Relaxed structures: Fm-3m BaTe(100) on P4/nmm Ba2OTe(001)

1 cell of BaTe(100) on 1 of Ba2OTe(001), with [01-1] along [100]; the film is strained by +1.6% and +1.6% in the plane and −0.2% along its normal. The learned potential PET-MAD placed the film on the substrate, for up to three pairs of terminations. DFT then relaxed up to 6 Å on each side of the interface, with the rest of the substrate held and the rest of the film rigid, and the same atoms of each slab alone.

The interface (14 Ba, 4 O and 10 Te atoms), relaxed in r2SCAN+rVV10:
28
Lattice="5.0417 0 0 0 5.0417 0 0 0 51.2" pbc="T T F"
Ba 0.003 2.524 6.883
Te 2.523 0.003 7.205
O 0.005 2.526 9.263
Ba 5.036 0 10.169
Ba 2.514 2.521 10.164
O 2.521 0 11.045
Te 0 2.521 13.13
Ba 2.521 0 13.484
Ba 0 2.521 16.798
Te 2.521 0 17.152
O 0 2.521 19.237
Ba 2.52 2.52 20.108
Ba 0 5.04 20.109
O 2.521 0.001 20.965
Te 0.001 2.526 23.151
Ba 2.524 0.007 23.413
Ba 5.039 2.521 26.833
Te 2.517 0.001 26.909
Te 5.033 2.52 30.336
Ba 2.513 5.038 30.361
Ba 5.031 2.518 33.839
Te 2.51 5.039 33.839
Te 5.031 2.518 37.343
Ba 2.51 5.039 37.343
Te 2.513 0.003 40.833
Ba 5.039 2.524 40.854
Ba 2.517 0 44.239
Te 5.036 2.523 44.317

The strained slab of Fm-3m BaTe(100) alone (6 Ba and 6 Te atoms), relaxed in r2SCAN+rVV10:
12
Lattice="5.0417 0 0 0 5.0417 0 0 0 30.72" pbc="T T F"
Te 2.514 0.002 6.631
Ba 5.034 2.519 6.715
Ba 2.512 0.003 10.098
Te 5.031 2.524 10.121
Ba 5.031 2.518 13.611
Te 2.51 5.039 13.611
Te 5.031 2.518 17.115
Ba 2.51 5.039 17.115
Te 2.513 0.003 20.604
Ba 5.039 2.524 20.625
Ba 2.517 0 24.01
Te 5.036 2.523 24.089
